Relaxed crystal structures

ZnIn2SnO6 (Ibca), relaxed in HSE06:
{"group": "Ibca", "cell": {"a": 9.978, "b": 9.947, "c": 9.947}, "sites": [["Sn", "8b", 0.25, 0.25, 0.25], ["Zn", "8c", 0.467, 0, 0.25], ["In", "8d", 0.25, 0.4657, 0], ["In", "8e", 0, 0.25, 0.4624], ["O", "16f", 0.3843, 0.1613, 0.3823], ["O", "16f", 0.3825, 0.3869, 0.1626], ["O", "16f", 0.159, 0.3817, 0.3838]]}

InB3O6 (C2), relaxed in HSE06:
{"group": "C2", "cell": {"a": 6.142, "b": 6.026, "c": 6.508, "beta": 92.01}, "sites": [["In", "2a", 0, 0, 0], ["B", "2b", 0, 0.9198, 0.5], ["B", "4c", 0.2182, 0.2158, 0.7063], ["O", "4c", 0.0503, 0.0602, 0.6832], ["O", "4c", 0.1863, 0.7871, 0.4612], ["O", "4c", 0.2453, 0.7668, 0.0904]]}

InB3O6 (Ibam), relaxed in HSE06:
{"group": "Ibam", "cell": {"a": 5.958, "b": 8.244, "c": 7.528}, "sites": [["In", "4a", 0, 0, 0.25], ["B", "4b", 0.5, 0, 0.25], ["B", "8j", 0.1263, 0.3098, 0], ["O", "8j", 0.0713, 0.1525, 0], ["O", "16k", 0.1574, 0.3964, 0.155]]}

Mg2InSbO6 (R3), relaxed in HSE06:
{"group": "R3", "cell": {"a": 5.24, "c": 14.085}, "sites": [["Mg", "3a", 0, 0, 0], ["Mg", "3a", 0, 0, 0.4944], ["In", "3a", 0, 0, 0.211], ["Sb", "3a", 0, 0, 0.7012], ["O", "9b", 0.0086, 0.7146, 0.6071], ["O", "9b", 0.0286, 0.3436, 0.7676]]}
